Relaxed surfaces of MgTi4VN2C4 (P-3m1)

Miller indices refer to the conventional cell with roughly a = 3.0 Å, c = 14.8 Å. A slab's termination, or an adsorbate's site, needn't be the most stable one. Unless it was free, the lattice is the bulk crystal's, which may come from another functional.

A (10-14) slab (16 C, 4 Mg, 8 N, 16 Ti and 4 V atoms), relaxed in r2SCAN:
48
Lattice="3.021 0 0 0 18.1787 0 0 0 21.2383" pbc="T T F"
N 1.511 10.5 7.348
C 1.511 1.624 7.428
C 1.511 4.475 7.421
C 1.511 7.537 7.394
Mg 0 12.106 7.372
N 1.511 13.77 7.436
C 1.511 16.753 7.356
Ti 0 0.088 7.495
Ti 0 6.049 7.472
Ti 0 9.154 7.513
Ti 0 15.201 7.471
V 0 3.044 7.624
C 0 3.027 9.546
C 0 6.077 9.545
N 0 9.055 9.477
Mg 1.511 10.65 9.545
Ti 1.511 13.65 9.493
C 0 15.21 9.506
C 0 0.097 9.559
V 1.511 1.534 9.615
Ti 1.511 4.554 9.608
Ti 1.511 7.594 9.575
N 0 12.235 9.6
Ti 1.511 16.771 9.553
V 0 0.077 11.624
N 1.511 7.555 11.639
Ti 0 15.235 11.631
C 1.511 1.514 11.68
Ti 0 3.019 11.685
C 1.511 4.58 11.732
Ti 0 6.139 11.745
Mg 0 9.14 11.694
Ti 0 12.196 11.663
C 1.511 13.712 11.693
C 1.511 16.762 11.692
N 1.511 10.735 11.761
V 1.511 16.746 13.614
Ti 1.511 1.523 13.744
Ti 1.511 10.635 13.726
Ti 1.511 4.589 13.767
N 0 6.019 13.802
C 0 12.253 13.845
Ti 1.511 13.741 13.766
C 0 15.315 13.817
C 0 18.166 13.81
C 0 3.037 13.882
Mg 1.511 7.684 13.866
N 0 9.29 13.891

A (10-14) slab with H added as an adsorbate (32 C, 1 H, 8 Mg, 16 N, 32 Ti and 8 V atoms), relaxed in r2SCAN with the first 48 atoms held:
97
Lattice="6.0421 0 0 0 18.1787 0 0 0 21.2383" pbc="T T F"
C 1.511 7.537 6.144
C 4.532 7.537 6.144
N 1.511 10.5 6.098
N 4.532 10.5 6.098
Mg 0 12.106 6.122
Mg 3.021 12.106 6.122
C 1.511 16.753 6.106
C 4.532 16.753 6.106
Ti 0 0.088 6.245
Ti 3.021 0.088 6.245
C 1.511 1.624 6.178
C 4.532 1.624 6.178
C 1.511 4.475 6.171
C 4.532 4.475 6.171
Ti 0 6.049 6.222
Ti 3.021 6.049 6.222
N 1.511 13.77 6.186
N 4.532 13.77 6.186
Ti 0 15.201 6.221
Ti 3.021 15.201 6.221
Ti 0 9.154 6.263
Ti 3.021 9.154 6.263
V 0 3.044 6.374
V 3.021 3.044 6.374
N 0 9.055 8.227
N 3.021 9.055 8.227
Ti 1.511 13.65 8.243
Ti 4.532 13.65 8.243
C 0 0.097 8.309
C 3.021 0.097 8.309
C 0 3.027 8.296
C 3.021 3.027 8.296
C 0 6.077 8.295
C 3.021 6.077 8.295
Ti 1.511 7.594 8.325
Ti 4.532 7.594 8.325
Mg 1.511 10.65 8.295
Mg 4.532 10.65 8.295
N 0 12.235 8.35
N 3.021 12.235 8.35
C 0 15.21 8.256
C 3.021 15.21 8.256
Ti 1.511 16.771 8.303
Ti 4.532 16.771 8.303
V 1.511 1.534 8.365
V 4.532 1.534 8.365
Ti 1.511 4.554 8.358
Ti 4.532 4.554 8.358
V 0 0.075 10.372
V 3.021 0.075 10.374
C 1.511 1.511 10.428
C 4.531 1.511 10.428
Ti 0 3.014 10.432
Ti 3.021 3.014 10.433
N 1.505 7.564 10.402
N 4.537 7.564 10.402
Mg 0 9.129 10.442
Ti 0 12.216 10.421
Ti 3.021 12.23 10.384
C 1.512 13.715 10.442
C 4.53 13.715 10.442
Ti 0 15.244 10.377
Ti 3.021 15.246 10.376
C 1.51 16.766 10.44
C 4.532 16.766 10.44
C 1.511 4.578 10.48
C 4.531 4.578 10.48
Ti 0 6.127 10.492
Ti 3.021 6.123 10.484
Mg 3.021 9.137 10.452
N 1.504 10.726 10.534
N 4.538 10.726 10.534
V 1.51 16.751 12.361
V 4.532 16.751 12.361
Ti 1.51 1.52 12.492
Ti 4.532 1.52 12.492
Ti 1.508 4.577 12.514
Ti 4.534 4.577 12.514
Ti 1.576 10.73 12.466
Ti 4.466 10.73 12.466
Ti 1.507 13.776 12.513
Ti 4.535 13.776 12.513
C 0 3.028 12.633
C 3.021 3.029 12.632
N 0 5.997 12.554
N 3.021 6.009 12.555
Mg 1.547 7.638 12.595
Mg 4.495 7.638 12.595
C 0 12.234 12.611
C 3.021 12.235 12.605
C 0 15.307 12.575
C 3.021 15.304 12.578
C 0 18.163 12.559
C 3.021 18.163 12.557
N 3.021 9.302 12.659
N 0 9.184 12.793
H 0 9.231 13.821

A (10-14) slab with H added as an adsorbate (32 C, 1 H, 8 Mg, 16 N, 32 Ti and 8 V atoms), relaxed in r2SCAN with the first 48 atoms held:
97
Lattice="6.0421 0 0 0 18.1787 0 0 0 21.2383" pbc="T T F"
C 1.511 7.537 6.144
C 4.532 7.537 6.144
N 1.511 10.5 6.098
N 4.532 10.5 6.098
Mg 0 12.106 6.122
Mg 3.021 12.106 6.122
C 1.511 16.753 6.106
C 4.532 16.753 6.106
Ti 0 0.088 6.245
Ti 3.021 0.088 6.245
C 1.511 1.624 6.178
C 4.532 1.624 6.178
C 1.511 4.475 6.171
C 4.532 4.475 6.171
Ti 0 6.049 6.222
Ti 3.021 6.049 6.222
N 1.511 13.77 6.186
N 4.532 13.77 6.186
Ti 0 15.201 6.221
Ti 3.021 15.201 6.221
Ti 0 9.154 6.263
Ti 3.021 9.154 6.263
V 0 3.044 6.374
V 3.021 3.044 6.374
N 0 9.055 8.227
N 3.021 9.055 8.227
Ti 1.511 13.65 8.243
Ti 4.532 13.65 8.243
C 0 0.097 8.309
C 3.021 0.097 8.309
C 0 3.027 8.296
C 3.021 3.027 8.296
C 0 6.077 8.295
C 3.021 6.077 8.295
Ti 1.511 7.594 8.325
Ti 4.532 7.594 8.325
Mg 1.511 10.65 8.295
Mg 4.532 10.65 8.295
N 0 12.235 8.35
N 3.021 12.235 8.35
C 0 15.21 8.256
C 3.021 15.21 8.256
Ti 1.511 16.771 8.303
Ti 4.532 16.771 8.303
V 1.511 1.534 8.365
V 4.532 1.534 8.365
Ti 1.511 4.554 8.358
Ti 4.532 4.554 8.358
V 0 0.075 10.374
V 3.021 0.082 10.37
C 1.511 1.516 10.428
C 4.531 1.516 10.428
Ti 0 3.019 10.433
Ti 3.021 3.021 10.435
N 1.51 7.554 10.388
N 4.532 7.554 10.388
Mg 0 9.128 10.441
Mg 3.021 9.121 10.423
Ti 0 12.215 10.397
Ti 3.021 12.213 10.417
Ti 0 15.245 10.379
Ti 3.021 15.257 10.372
C 1.509 16.771 10.437
C 4.533 16.771 10.437
C 1.511 4.58 10.481
C 4.531 4.58 10.481
Ti 0 6.132 10.488
Ti 3.021 6.133 10.49
N 1.506 10.735 10.516
N 4.536 10.735 10.516
C 1.504 13.71 10.451
C 4.538 13.71 10.451
V 1.507 16.764 12.357
V 4.535 16.764 12.357
Ti 1.511 1.53 12.492
Ti 4.531 1.53 12.492
Ti 1.51 4.588 12.515
Ti 4.532 4.588 12.515
Ti 1.537 10.607 12.451
Ti 4.505 10.607 12.451
Ti 1.538 13.795 12.504
Ti 4.505 13.795 12.504
C 0 3.04 12.634
C 3.021 3.039 12.631
N 0 6.016 12.552
N 3.021 6.019 12.554
Mg 1.504 7.661 12.608
Mg 4.538 7.661 12.608
N 0 9.273 12.644
N 3.021 9.271 12.622
C 3.021 12.238 12.596
C 0 15.322 12.571
C 3.021 15.313 12.576
C 0 18.174 12.555
C 3.021 18.173 12.561
C 0 12.24 12.677
H 0 12.05 13.778

A (10-14) slab with Cl added as an adsorbate (32 C, 1 Cl, 8 Mg, 16 N, 32 Ti and 8 V atoms), relaxed in r2SCAN with the first 48 atoms held:
97
Lattice="6.0421 0 0 0 18.1787 0 0 0 21.2383" pbc="T T F"
C 1.511 7.537 6.144
C 4.532 7.537 6.144
N 1.511 10.5 6.098
N 4.532 10.5 6.098
Mg 0 12.106 6.122
Mg 3.021 12.106 6.122
C 1.511 16.753 6.106
C 4.532 16.753 6.106
Ti 0 0.088 6.245
Ti 3.021 0.088 6.245
C 1.511 1.624 6.178
C 4.532 1.624 6.178
C 1.511 4.475 6.171
C 4.532 4.475 6.171
Ti 0 6.049 6.222
Ti 3.021 6.049 6.222
N 1.511 13.77 6.186
N 4.532 13.77 6.186
Ti 0 15.201 6.221
Ti 3.021 15.201 6.221
Ti 0 9.154 6.263
Ti 3.021 9.154 6.263
V 0 3.044 6.374
V 3.021 3.044 6.374
N 0 9.055 8.227
N 3.021 9.055 8.227
Ti 1.511 13.65 8.243
Ti 4.532 13.65 8.243
C 0 0.097 8.309
C 3.021 0.097 8.309
C 0 3.027 8.296
C 3.021 3.027 8.296
C 0 6.077 8.295
C 3.021 6.077 8.295
Ti 1.511 7.594 8.325
Ti 4.532 7.594 8.325
Mg 1.511 10.65 8.295
Mg 4.532 10.65 8.295
N 0 12.235 8.35
N 3.021 12.235 8.35
C 0 15.21 8.256
C 3.021 15.21 8.256
Ti 1.511 16.771 8.303
Ti 4.532 16.771 8.303
V 1.511 1.534 8.365
V 4.532 1.534 8.365
Ti 1.511 4.554 8.358
Ti 4.532 4.554 8.358
V 0.002 0.08 10.367
V 3.019 0.08 10.367
C 1.511 1.523 10.431
C 4.532 1.519 10.425
N 1.511 7.55 10.392
N 4.532 7.561 10.376
Mg 3.023 9.13 10.447
Mg 6.04 9.13 10.447
Ti 0 12.193 10.415
Ti 3.021 12.193 10.415
C 1.511 13.713 10.442
C 4.532 13.713 10.443
Ti 0.001 15.237 10.38
Ti 3.02 15.237 10.38
C 1.511 16.762 10.436
C 4.532 16.763 10.436
Ti 0.012 3.04 10.456
Ti 3.009 3.04 10.456
C 1.511 4.58 10.471
C 4.532 4.576 10.486
Ti 0.017 6.127 10.521
Ti 3.004 6.127 10.521
N 1.511 10.735 10.512
N 4.532 10.738 10.513
V 1.511 16.75 12.359
V 4.532 16.756 12.36
Ti 1.511 1.527 12.502
Ti 4.532 1.538 12.493
Ti 4.532 4.608 12.533
N 3.05 6.033 12.516
N 6.013 6.033 12.516
Ti 1.511 10.63 12.478
Ti 4.532 10.633 12.479
Ti 1.511 13.74 12.518
Ti 4.532 13.742 12.517
C 3.026 3.03 12.615
C 6.037 3.03 12.615
Mg 4.532 7.683 12.624
N 0 9.298 12.642
N 3.021 9.298 12.642
C 0 12.26 12.593
C 3.021 12.26 12.593
C 0.001 15.32 12.563
C 3.021 15.32 12.563
C 3.022 18.17 12.553
C 6.041 18.17 12.553
Mg 1.511 7.676 12.671
Ti 1.511 4.614 12.752
Cl 1.511 4.899 15.074

A (10-14) slab with Cl added as an adsorbate (32 C, 1 Cl, 8 Mg, 16 N, 32 Ti and 8 V atoms), relaxed in r2SCAN with the first 48 atoms held:
97
Lattice="6.0421 0 0 0 18.1787 0 0 0 21.2383" pbc="T T F"
C 1.511 7.537 6.144
C 4.532 7.537 6.144
N 1.511 10.5 6.098
N 4.532 10.5 6.098
Mg 0 12.106 6.122
Mg 3.021 12.106 6.122
C 1.511 16.753 6.106
C 4.532 16.753 6.106
Ti 0 0.088 6.245
Ti 3.021 0.088 6.245
C 1.511 1.624 6.178
C 4.532 1.624 6.178
C 1.511 4.475 6.171
C 4.532 4.475 6.171
Ti 0 6.049 6.222
Ti 3.021 6.049 6.222
N 1.511 13.77 6.186
N 4.532 13.77 6.186
Ti 0 15.201 6.221
Ti 3.021 15.201 6.221
Ti 0 9.154 6.263
Ti 3.021 9.154 6.263
V 0 3.044 6.374
V 3.021 3.044 6.374
N 0 9.055 8.227
N 3.021 9.055 8.227
Ti 1.511 13.65 8.243
Ti 4.532 13.65 8.243
C 0 0.097 8.309
C 3.021 0.097 8.309
C 0 3.027 8.296
C 3.021 3.027 8.296
C 0 6.077 8.295
C 3.021 6.077 8.295
Ti 1.511 7.594 8.325
Ti 4.532 7.594 8.325
Mg 1.511 10.65 8.295
Mg 4.532 10.65 8.295
N 0 12.235 8.35
N 3.021 12.235 8.35
C 0 15.21 8.256
C 3.021 15.21 8.256
Ti 1.511 16.771 8.303
Ti 4.532 16.771 8.303
V 1.511 1.534 8.365
V 4.532 1.534 8.365
Ti 1.511 4.554 8.358
Ti 4.532 4.554 8.358
V 0 0.074 10.366
V 3.021 0.077 10.366
C 1.511 1.512 10.427
C 4.531 1.512 10.427
Ti 0 3.013 10.431
Ti 3.021 3.022 10.437
N 1.514 7.548 10.383
N 4.528 7.548 10.383
Ti 0 12.191 10.407
Ti 3.021 12.187 10.415
C 1.509 13.714 10.439
C 4.533 13.714 10.439
Ti 0 15.234 10.377
Ti 3.021 15.235 10.378
C 1.51 16.759 10.437
C 4.532 16.759 10.437
C 1.517 4.573 10.479
C 4.525 4.573 10.479
Ti 0 6.158 10.522
Ti 3.021 6.179 10.534
Mg 0 9.126 10.46
Mg 3.021 9.116 10.495
N 1.517 10.74 10.508
N 4.525 10.74 10.508
V 1.51 16.745 12.361
V 4.532 16.745 12.361
Ti 1.511 1.521 12.493
Ti 4.531 1.521 12.493
Ti 1.508 4.585 12.516
Ti 4.534 4.585 12.516
N 0 5.933 12.48
Ti 1.505 10.634 12.48
Ti 4.537 10.634 12.48
Ti 1.51 13.739 12.516
Ti 4.532 13.739 12.516
C 0 3.016 12.62
C 3.021 3.01 12.617
N 3.021 5.994 12.581
N 0 9.371 12.577
C 0 12.281 12.595
C 3.021 12.288 12.583
C 0 15.326 12.558
C 3.021 15.325 12.559
C 0 18.16 12.551
C 3.021 18.161 12.55
N 3.021 9.319 12.7
Mg 1.461 7.687 12.952
Mg 4.581 7.687 12.952
Cl 0 7.527 15.002

A (10-14) slab with Cl added as an adsorbate (32 C, 1 Cl, 8 Mg, 16 N, 32 Ti and 8 V atoms), relaxed in r2SCAN with the first 48 atoms held:
97
Lattice="6.0421 0 0 0 18.1787 0 0 0 21.2383" pbc="T T F"
C 1.511 7.537 6.144
C 4.532 7.537 6.144
N 1.511 10.5 6.098
N 4.532 10.5 6.098
Mg 0 12.106 6.122
Mg 3.021 12.106 6.122
C 1.511 16.753 6.106
C 4.532 16.753 6.106
Ti 0 0.088 6.245
Ti 3.021 0.088 6.245
C 1.511 1.624 6.178
C 4.532 1.624 6.178
C 1.511 4.475 6.171
C 4.532 4.475 6.171
Ti 0 6.049 6.222
Ti 3.021 6.049 6.222
N 1.511 13.77 6.186
N 4.532 13.77 6.186
Ti 0 15.201 6.221
Ti 3.021 15.201 6.221
Ti 0 9.154 6.263
Ti 3.021 9.154 6.263
V 0 3.044 6.374
V 3.021 3.044 6.374
N 0 9.055 8.227
N 3.021 9.055 8.227
Ti 1.511 13.65 8.243
Ti 4.532 13.65 8.243
C 0 0.097 8.309
C 3.021 0.097 8.309
C 0 3.027 8.296
C 3.021 3.027 8.296
C 0 6.077 8.295
C 3.021 6.077 8.295
Ti 1.511 7.594 8.325
Ti 4.532 7.594 8.325
Mg 1.511 10.65 8.295
Mg 4.532 10.65 8.295
N 0 12.235 8.35
N 3.021 12.235 8.35
C 0 15.21 8.256
C 3.021 15.21 8.256
Ti 1.511 16.771 8.303
Ti 4.532 16.771 8.303
V 1.511 1.534 8.365
V 4.532 1.534 8.365
Ti 1.511 4.554 8.358
Ti 4.532 4.554 8.358
V 0 0.078 10.368
V 3.021 0.078 10.368
C 1.511 1.516 10.43
C 4.532 1.515 10.429
Ti 0.001 3.022 10.439
Ti 3.02 3.022 10.439
N 1.511 7.547 10.365
N 4.532 7.558 10.392
Ti 3.022 12.188 10.415
Ti 6.041 12.188 10.415
C 1.511 13.713 10.441
C 4.532 13.713 10.441
Ti 0 15.235 10.38
Ti 3.021 15.235 10.38
C 1.511 16.761 10.439
C 4.532 16.76 10.438
C 1.511 4.578 10.488
C 4.532 4.571 10.471
Ti 0.009 6.158 10.517
Ti 3.012 6.158 10.517
Mg 0.008 9.125 10.467
Mg 3.013 9.125 10.467
N 1.511 10.735 10.514
N 4.532 10.74 10.511
V 1.511 16.749 12.362
V 4.532 16.749 12.362
Ti 1.511 1.53 12.498
Ti 4.532 1.53 12.496
Ti 1.511 4.613 12.548
Ti 4.532 4.599 12.513
N 3.047 5.981 12.504
N 6.016 5.981 12.504
Ti 1.511 10.624 12.485
Ti 4.532 10.628 12.485
Ti 1.511 13.738 12.518
Ti 4.532 13.738 12.518
C 0.003 3.025 12.621
C 3.018 3.025 12.621
N 3.028 9.324 12.64
N 6.035 9.324 12.64
C 0.001 12.276 12.591
C 3.02 12.276 12.591
C 0 15.324 12.56
C 3.021 15.324 12.56
C 0 18.165 12.552
C 3.021 18.165 12.552
Mg 4.532 7.68 12.702
Mg 1.511 7.692 12.997
Cl 1.511 7.095 15.218

A (10-14) slab (32 C, 8 Mg, 16 N, 32 Ti and 8 V atoms), relaxed in HSE06+D4 with the first 48 atoms held:
96
Lattice="6.0421 0 0 0 18.1787 0 0 0 21.2383" pbc="T T F"
C 1.511 7.537 6.144
C 4.532 7.537 6.144
N 1.511 10.5 6.098
N 4.532 10.5 6.098
Mg 0 12.106 6.122
Mg 3.021 12.106 6.122
C 1.511 16.753 6.106
C 4.532 16.753 6.106
Ti 0 0.088 6.245
Ti 3.021 0.088 6.245
C 1.511 1.624 6.178
C 4.532 1.624 6.178
C 1.511 4.475 6.171
C 4.532 4.475 6.171
Ti 0 6.049 6.222
Ti 3.021 6.049 6.222
N 1.511 13.77 6.186
N 4.532 13.77 6.186
Ti 0 15.201 6.221
Ti 3.021 15.201 6.221
Ti 0 9.154 6.263
Ti 3.021 9.154 6.263
V 0 3.044 6.374
V 3.021 3.044 6.374
N 0 9.055 8.227
N 3.021 9.055 8.227
Ti 1.511 13.65 8.243
Ti 4.532 13.65 8.243
C 0 0.097 8.309
C 3.021 0.097 8.309
C 0 3.027 8.296
C 3.021 3.027 8.296
C 0 6.077 8.295
C 3.021 6.077 8.295
Ti 1.511 7.594 8.325
Ti 4.532 7.594 8.325
Mg 1.511 10.65 8.295
Mg 4.532 10.65 8.295
N 0 12.235 8.35
N 3.021 12.235 8.35
C 0 15.21 8.256
C 3.021 15.21 8.256
Ti 1.511 16.771 8.303
Ti 4.532 16.771 8.303
V 1.511 1.534 8.365
V 4.532 1.534 8.365
Ti 1.511 4.554 8.358
Ti 4.532 4.554 8.358
V 0 0.096 10.32
V 3.021 0.096 10.32
Ti 0 15.247 10.344
Ti 3.021 15.247 10.344
C 1.511 1.517 10.383
C 4.532 1.517 10.383
Ti 0 3.006 10.397
Ti 3.021 3.006 10.397
C 1.511 4.577 10.445
C 4.532 4.577 10.445
N 1.511 7.544 10.353
N 4.532 7.544 10.353
Mg 0 9.147 10.409
Mg 3.021 9.147 10.409
Ti 0 12.205 10.38
Ti 3.021 12.205 10.38
C 1.511 13.724 10.405
C 4.532 13.724 10.405
C 1.511 16.767 10.402
C 4.532 16.767 10.402
Ti 0 6.134 10.473
Ti 3.021 6.134 10.473
N 1.511 10.757 10.48
N 4.532 10.757 10.48
V 1.511 16.765 12.291
V 4.532 16.765 12.291
Ti 1.511 1.517 12.427
Ti 4.532 1.517 12.427
Ti 1.511 10.653 12.419
Ti 4.532 10.653 12.419
Ti 1.511 4.57 12.458
Ti 4.532 4.57 12.458
N 0 6.004 12.484
N 3.021 6.004 12.484
Mg 1.511 7.697 12.55
Mg 4.532 7.697 12.55
C 0 12.272 12.529
C 3.021 12.272 12.529
Ti 1.511 13.757 12.453
Ti 4.532 13.757 12.453
C 0 15.332 12.492
C 3.021 15.332 12.492
C 0 18.174 12.493
C 3.021 18.174 12.493
C 0 3.039 12.565
C 3.021 3.039 12.565
N 0 9.315 12.579
N 3.021 9.315 12.579

A (10-14) slab with H added as an adsorbate (32 C, 1 H, 8 Mg, 16 N, 32 Ti and 8 V atoms), relaxed in HSE06+D4 with the first 48 atoms held:
97
Lattice="6.0421 0 0 0 18.1787 0 0 0 21.2383" pbc="T T F"
C 1.511 7.537 6.144
C 4.532 7.537 6.144
N 1.511 10.5 6.098
N 4.532 10.5 6.098
Mg 0 12.106 6.122
Mg 3.021 12.106 6.122
C 1.511 16.753 6.106
C 4.532 16.753 6.106
Ti 0 0.088 6.245
Ti 3.021 0.088 6.245
C 1.511 1.624 6.178
C 4.532 1.624 6.178
C 1.511 4.475 6.171
C 4.532 4.475 6.171
Ti 0 6.049 6.222
Ti 3.021 6.049 6.222
N 1.511 13.77 6.186
N 4.532 13.77 6.186
Ti 0 15.201 6.221
Ti 3.021 15.201 6.221
Ti 0 9.154 6.263
Ti 3.021 9.154 6.263
V 0 3.044 6.374
V 3.021 3.044 6.374
N 0 9.055 8.227
N 3.021 9.055 8.227
Ti 1.511 13.65 8.243
Ti 4.532 13.65 8.243
C 0 0.097 8.309
C 3.021 0.097 8.309
C 0 3.027 8.296
C 3.021 3.027 8.296
C 0 6.077 8.295
C 3.021 6.077 8.295
Ti 1.511 7.594 8.325
Ti 4.532 7.594 8.325
Mg 1.511 10.65 8.295
Mg 4.532 10.65 8.295
N 0 12.235 8.35
N 3.021 12.235 8.35
C 0 15.21 8.256
C 3.021 15.21 8.256
Ti 1.511 16.771 8.303
Ti 4.532 16.771 8.303
V 1.511 1.534 8.365
V 4.532 1.534 8.365
Ti 1.511 4.554 8.358
Ti 4.532 4.554 8.358
V 0 0.092 10.321
V 3.021 0.093 10.322
Ti 0 15.258 10.34
Ti 3.021 15.259 10.339
C 1.511 1.514 10.385
C 4.531 1.514 10.385
Ti 0 3.001 10.395
Ti 3.021 3.001 10.396
C 1.511 4.574 10.445
C 4.531 4.574 10.445
N 1.505 7.551 10.368
N 4.537 7.551 10.368
Mg 0 9.131 10.415
Mg 3.021 9.142 10.418
Ti 0 12.225 10.386
Ti 3.021 12.24 10.35
C 1.512 13.725 10.403
C 4.53 13.725 10.403
C 1.51 16.769 10.4
C 4.532 16.769 10.4
Ti 0 6.119 10.469
Ti 3.021 6.114 10.461
N 1.503 10.748 10.502
N 4.539 10.748 10.502
V 1.51 16.767 12.29
V 4.532 16.767 12.29
Ti 1.51 1.513 12.426
Ti 4.532 1.513 12.426
Ti 1.58 10.748 12.408
Ti 4.462 10.748 12.408
Ti 1.508 4.556 12.457
Ti 4.534 4.556 12.457
N 0 5.978 12.488
N 3.021 5.994 12.489
Mg 1.548 7.64 12.53
Mg 4.494 7.64 12.53
C 3.021 12.249 12.536
C 0 12.252 12.547
Ti 1.506 13.793 12.45
Ti 4.536 13.793 12.45
C 0 15.319 12.502
C 3.021 15.316 12.506
C 0 18.163 12.495
C 3.021 18.163 12.494
C 0 3.025 12.568
C 3.021 3.025 12.568
N 3.021 9.328 12.6
N 0 9.199 12.724
H 0 9.234 13.749

A (10-14) slab with Cl added as an adsorbate (32 C, 1 Cl, 8 Mg, 16 N, 32 Ti and 8 V atoms), relaxed in HSE06+D4 with the first 48 atoms held:
97
Lattice="6.0421 0 0 0 18.1787 0 0 0 21.2383" pbc="T T F"
C 1.511 7.537 6.144
C 4.532 7.537 6.144
N 1.511 10.5 6.098
N 4.532 10.5 6.098
Mg 0 12.106 6.122
Mg 3.021 12.106 6.122
C 1.511 16.753 6.106
C 4.532 16.753 6.106
Ti 0 0.088 6.245
Ti 3.021 0.088 6.245
C 1.511 1.624 6.178
C 4.532 1.624 6.178
C 1.511 4.475 6.171
C 4.532 4.475 6.171
Ti 0 6.049 6.222
Ti 3.021 6.049 6.222
N 1.511 13.77 6.186
N 4.532 13.77 6.186
Ti 0 15.201 6.221
Ti 3.021 15.201 6.221
Ti 0 9.154 6.263
Ti 3.021 9.154 6.263
V 0 3.044 6.374
V 3.021 3.044 6.374
N 0 9.055 8.227
N 3.021 9.055 8.227
Ti 1.511 13.65 8.243
Ti 4.532 13.65 8.243
C 0 0.097 8.309
C 3.021 0.097 8.309
C 0 3.027 8.296
C 3.021 3.027 8.296
C 0 6.077 8.295
C 3.021 6.077 8.295
Ti 1.511 7.594 8.325
Ti 4.532 7.594 8.325
Mg 1.511 10.65 8.295
Mg 4.532 10.65 8.295
N 0 12.235 8.35
N 3.021 12.235 8.35
C 0 15.21 8.256
C 3.021 15.21 8.256
Ti 1.511 16.771 8.303
Ti 4.532 16.771 8.303
V 1.511 1.534 8.365
V 4.532 1.534 8.365
Ti 1.511 4.554 8.358
Ti 4.532 4.554 8.358
V 0 0.086 10.318
V 3.021 0.09 10.317
Ti 0 15.238 10.343
Ti 3.021 15.239 10.344
C 1.512 1.507 10.383
C 4.531 1.507 10.383
Ti 0 2.999 10.395
Ti 3.021 3.009 10.401
C 1.517 4.562 10.441
C 4.525 4.562 10.441
N 1.514 7.534 10.357
N 4.528 7.534 10.357
Mg 0 9.131 10.423
Ti 0 12.195 10.376
Ti 3.021 12.191 10.383
C 1.509 13.725 10.4
C 4.533 13.725 10.4
C 1.51 16.762 10.399
C 4.532 16.762 10.399
Ti 0 6.147 10.495
Ti 3.021 6.171 10.51
Mg 3.021 9.119 10.458
N 1.517 10.766 10.473
N 4.525 10.766 10.473
V 1.51 16.758 12.291
V 4.532 16.758 12.291
Ti 1.511 1.508 12.43
Ti 4.531 1.508 12.43
N 0 5.896 12.414
Ti 1.504 10.653 12.422
Ti 4.538 10.653 12.422
C 0 3.003 12.548
C 3.021 2.998 12.546
Ti 1.507 4.563 12.455
Ti 4.535 4.563 12.455
N 3.021 5.962 12.507
N 0 9.402 12.513
C 0 12.299 12.528
C 3.021 12.305 12.519
Ti 1.511 13.751 12.454
Ti 4.531 13.751 12.454
C 0 15.341 12.488
C 3.021 15.339 12.488
C 0 18.16 12.482
C 3.021 18.162 12.482
N 3.021 9.341 12.63
Mg 1.464 7.708 12.856
Mg 4.578 7.708 12.856
Cl 0 7.524 14.887

A (10-14) slab with Cl added as an adsorbate (32 C, 1 Cl, 8 Mg, 16 N, 32 Ti and 8 V atoms), relaxed in HSE06+D4 with the first 48 atoms held:
97
Lattice="6.0421 0 0 0 18.1787 0 0 0 21.2383" pbc="T T F"
C 1.511 7.537 6.144
C 4.532 7.537 6.144
N 1.511 10.5 6.098
N 4.532 10.5 6.098
Mg 0 12.106 6.122
Mg 3.021 12.106 6.122
C 1.511 16.753 6.106
C 4.532 16.753 6.106
Ti 0 0.088 6.245
Ti 3.021 0.088 6.245
C 1.511 1.624 6.178
C 4.532 1.624 6.178
C 1.511 4.475 6.171
C 4.532 4.475 6.171
Ti 0 6.049 6.222
Ti 3.021 6.049 6.222
N 1.511 13.77 6.186
N 4.532 13.77 6.186
Ti 0 15.201 6.221
Ti 3.021 15.201 6.221
Ti 0 9.154 6.263
Ti 3.021 9.154 6.263
V 0 3.044 6.374
V 3.021 3.044 6.374
N 0 9.055 8.227
N 3.021 9.055 8.227
Ti 1.511 13.65 8.243
Ti 4.532 13.65 8.243
C 0 0.097 8.309
C 3.021 0.097 8.309
C 0 3.027 8.296
C 3.021 3.027 8.296
C 0 6.077 8.295
C 3.021 6.077 8.295
Ti 1.511 7.594 8.325
Ti 4.532 7.594 8.325
Mg 1.511 10.65 8.295
Mg 4.532 10.65 8.295
N 0 12.235 8.35
N 3.021 12.235 8.35
C 0 15.21 8.256
C 3.021 15.21 8.256
Ti 1.511 16.771 8.303
Ti 4.532 16.771 8.303
V 1.511 1.534 8.365
V 4.532 1.534 8.365
Ti 1.511 4.554 8.358
Ti 4.532 4.554 8.358
V 0.001 0.093 10.317
V 3.02 0.093 10.317
N 4.532 7.549 10.343
Ti 0 15.241 10.346
Ti 3.021 15.241 10.346
C 1.511 1.52 10.389
C 4.532 1.516 10.384
Ti 0.013 3.029 10.42
Ti 3.009 3.029 10.42
C 1.511 4.573 10.439
C 4.532 4.569 10.448
N 1.511 7.536 10.358
Mg 3.023 9.133 10.413
Mg 6.041 9.133 10.413
Ti 0 12.197 10.384
Ti 3.021 12.197 10.384
C 1.511 13.723 10.405
C 4.532 13.724 10.406
C 1.511 16.766 10.4
C 4.532 16.768 10.4
Ti 0.017 6.121 10.49
Ti 3.004 6.121 10.49
N 1.511 10.757 10.48
N 4.532 10.759 10.482
V 1.511 16.764 12.289
V 4.532 16.772 12.29
Ti 1.511 1.518 12.44
Ti 4.532 1.531 12.432
Ti 1.511 10.641 12.421
Ti 4.532 10.644 12.423
C 3.026 3.023 12.545
C 6.037 3.023 12.545
Ti 4.532 4.597 12.473
N 3.056 6.013 12.45
N 6.007 6.013 12.45
C 0 12.275 12.529
C 3.021 12.275 12.529
Ti 1.511 13.752 12.457
Ti 4.532 13.754 12.457
C 0.001 15.334 12.493
C 3.02 15.334 12.493
C 3.023 18.173 12.489
C 6.041 18.173 12.489
Mg 1.511 7.686 12.6
Mg 4.532 7.691 12.558
N 0.001 9.317 12.578
N 3.02 9.317 12.578
Ti 1.511 4.593 12.668
Cl 1.511 4.899 14.978
